Relaxed structures: InAs0.6875Sb0.3125/InAs0.125P0.5625Sb0.3125 on GaSb(001)

Each layer is strained to the substrate's lattice, and an alloy is one quasirandom cell.

A superlattice of the two layers (As22In48P14Sb12), relaxed in r2SCAN:
96
Lattice="8.6394 0 0 0 8.6394 0 0 0 37.3448" pbc="T T T"
In 4.324 4.323 0.822
In 8.634 4.35 0.829
In 0.044 8.617 0.78
In 4.269 8.633 0.778
As 2.16 8.633 2.346
As 2.163 4.329 2.367
As 6.475 4.329 2.391
Sb 6.475 8.633 2.446
In 2.157 2.146 3.885
In 2.173 6.496 3.912
In 6.477 2.263 4.03
In 6.464 6.379 4.056
As 0.041 2.16 5.486
As 4.274 2.16 5.489
As 0.042 6.485 5.496
As 4.275 6.483 5.546
In 0.094 4.319 6.992
In 4.217 4.295 7.03
In 0.007 0.006 7.051
In 4.313 0.031 7.085
As 2.143 0.026 8.628
As 6.498 0.042 8.624
As 2.138 4.29 8.622
Sb 6.492 4.302 8.643
In 2.156 6.461 10.102
In 2.085 2.175 10.208
In 6.476 6.592 10.227
In 6.574 2.073 10.332
As 0.054 2.178 11.908
Sb 4.284 2.167 11.926
Sb 0.043 6.47 11.906
Sb 4.271 6.461 11.914
In 0.133 0.095 13.511
In 0.005 4.235 13.604
In 4.166 8.63 13.626
In 4.326 4.315 13.709
Sb 6.501 0.015 15.115
As 2.115 0.02 15.249
As 2.136 4.298 15.216
As 6.512 4.292 15.209
In 2.158 2.167 16.803
In 6.478 2.196 16.818
In 6.521 6.428 16.769
In 2.122 6.471 16.757
As 4.327 2.144 18.337
As 8.629 2.136 18.341
As 4.331 6.505 18.26
As 8.632 6.491 18.344
In 8.555 4.31 19.819
In 4.389 4.351 19.778
In 4.342 8.619 19.89
In 8.622 8.638 19.922
P 2.171 8.626 21.323
Sb 2.166 4.319 21.422
As 6.461 4.324 21.41
P 6.472 8.63 21.387
In 2.196 1.982 22.92
In 6.443 2.105 22.889
In 6.479 6.53 22.908
In 2.163 6.643 22.937
P 4.314 6.532 24.348
As 0.008 2.108 24.411
P 4.313 2.098 24.365
P 0.012 6.542 24.353
In 4.218 4.321 25.707
In 0.131 4.399 25.787
In -0.001 8.567 25.936
In 4.322 8.626 25.855
P 2.206 4.365 27.316
P 2.192 8.608 27.33
P 6.448 8.577 27.308
Sb 6.462 4.347 27.359
In 2.174 2.165 28.708
In 6.484 1.968 28.815
In 2.285 6.497 28.852
In 6.342 6.642 28.967
Sb 0.028 2.071 30.505
Sb 4.307 2.111 30.504
Sb 0.013 6.547 30.512
P 4.296 6.577 30.496
In 4.412 4.485 31.962
In 8.499 4.308 32.121
In 4.284 8.524 32.215
In 0.038 8.625 32.37
Sb 2.185 4.344 33.627
As 6.407 4.355 33.694
P 6.441 8.604 33.704
P 2.203 8.592 33.777
In 2.249 2.07 35.221
In 6.389 2.113 35.155
In 6.47 6.525 35.245
In 2.16 6.543 35.316
As 8.629 2.164 36.63
P 4.33 2.153 36.716
P 4.327 6.48 36.715
P 8.624 6.483 36.701
